Relaxed structures: In0.875Ga0.125As/In0.0625Al0.5Ga0.4375As0.6875Sb0.3125 on InP(001)

Each layer is strained to the substrate's lattice, and an alloy is one quasirandom cell.

Bulk In0.0625Al0.5Ga0.4375As0.6875Sb0.3125, strained in its (001) plane (8 Al, 11 As, 7 Ga, 1 In and 5 Sb atoms), relaxed in r2SCAN+rVV10:
32
Lattice="8.3226 0 0 0 8.3226 0 0 0 11.5648" pbc="T T T"
Al 0.123 0.009 0.629
Ga 4.033 0.029 0.672
Al 0.033 4.143 0.689
Al 4.128 4.13 0.71
As 2.055 0.031 2.114
Sb 6.248 0.011 2.091
As 2.065 4.138 2.111
As 6.258 4.126 2.059
Ga 2.078 6.262 3.444
Al 1.989 2.073 3.508
Al 6.242 6.117 3.51
Al 6.348 2.182 3.61
As 0.054 2.082 5.037
Sb 4.124 2.088 5.039
Sb 0.032 6.244 5.06
Sb 4.129 6.247 5.067
Al 0.137 4.049 6.513
Ga 4.148 0.03 6.642
Ga 0.023 0.099 6.56
Ga 4.018 4.152 6.598
Sb 6.248 4.071 7.946
As 2.07 0.016 8.026
As 6.262 0.118 7.954
As 2.057 4.145 8.047
Ga 2.082 2.083 9.426
Ga 2.07 6.237 9.415
Al 6.239 1.994 9.525
In 6.253 6.337 9.5
As 0.033 2.078 10.843
As 4.125 2.075 10.846
As 0.128 6.234 10.922
As 4.039 6.243 10.924

A superlattice of the two layers (14 Al, 39 As, 12 Ga, 22 In and 9 Sb atoms), relaxed in r2SCAN:
96
Lattice="8.3226 0 0 0 8.3226 0 0 0 35.9149" pbc="T T T"
In 8.318 0.093 0.697
In 4.163 0.008 0.814
In 0.023 4.08 0.76
Ga 4.124 4.149 0.854
As 6.163 4.142 2.233
As 2.045 0.034 2.325
As 6.276 0.022 2.318
As 2.147 4.125 2.3
In 2.065 6.237 3.843
In 6.253 6.221 3.827
In 2.092 2.084 3.94
In 6.226 2.105 3.877
As 4.166 6.246 5.391
As 8.314 6.234 5.422
As 4.188 2.075 5.491
As 8.292 2.085 5.474
In 4.187 4.198 7.004
In 8.296 4.182 7.022
In 4.187 8.285 7.015
In 8.291 8.298 7.032
As 2.086 4.165 8.533
As 6.236 4.263 8.629
As 2.093 8.32 8.557
As 6.222 8.216 8.655
In 2.108 2.096 10.107
In 6.222 2.091 10.099
In 2.102 6.227 10.111
Ga 6.225 6.225 10.108
As 8.223 6.247 11.53
As 0 2.07 11.627
As 4.264 6.156 11.615
As 4.171 2.17 11.711
Ga 4.199 4.186 13.111
In 8.292 4.188 13.129
In 4.184 8.299 13.146
In 8.301 8.291 13.155
As 2.19 4.198 14.53
As 6.139 4.173 14.624
As 2.086 8.297 14.69
As 6.238 8.318 14.741
In 2.107 2.141 16.147
In 6.219 2.116 16.242
In 2.123 6.188 16.219
In 6.204 6.213 16.265
As 0.036 2.131 17.757
As 4.127 2.117 17.81
As 0.021 6.194 17.776
As 4.143 6.219 17.879
Al 0.088 0.002 19.022
Ga 4.08 0.034 19.138
Al 4.148 4.14 19.231
Al 0.018 4.162 19.172
As 2.041 0.02 20.508
Sb 6.275 0.025 20.568
As 6.271 4.123 20.564
As 2.058 4.158 20.577
Al 1.982 2.063 21.929
Ga 2.074 6.282 21.893
Al 6.251 6.126 21.979
Al 6.361 2.183 22.091
As 0.071 2.08 23.49
Sb 4.113 2.083 23.474
Sb 0.038 6.252 23.518
Sb 4.127 6.255 23.513
Ga 0.027 0.104 25.008
Al 0.141 4.05 24.955
Ga 4.009 4.149 25.033
Ga 4.146 0.034 25.084
As 6.263 0.118 26.389
Sb 6.246 4.066 26.381
As 2.07 0.017 26.462
As 2.054 4.145 26.488
Ga 2.067 6.242 27.845
Ga 2.079 2.078 27.857
In 6.258 6.338 27.933
Al 6.243 1.987 27.959
As 0.037 2.061 29.28
As 4.123 2.065 29.26
As 4.035 6.247 29.341
As 0.133 6.245 29.36
Al 0.133 0.008 30.662
Ga 4.024 0.027 30.658
Al 0.034 4.139 30.659
Al 4.124 4.125 30.663
As 6.247 4.121 31.99
Sb 6.224 0.005 32.082
As 2.073 4.119 32.061
As 2.08 0.028 32.153
Ga 2.105 6.206 33.426
Al 2.01 2.11 33.524
Al 6.208 6.086 33.459
Al 6.32 2.203 33.556
As 0.012 2.116 34.943
Sb 0.011 6.218 34.954
Sb 4.154 2.189 35.064
Sb 4.141 6.132 35.07
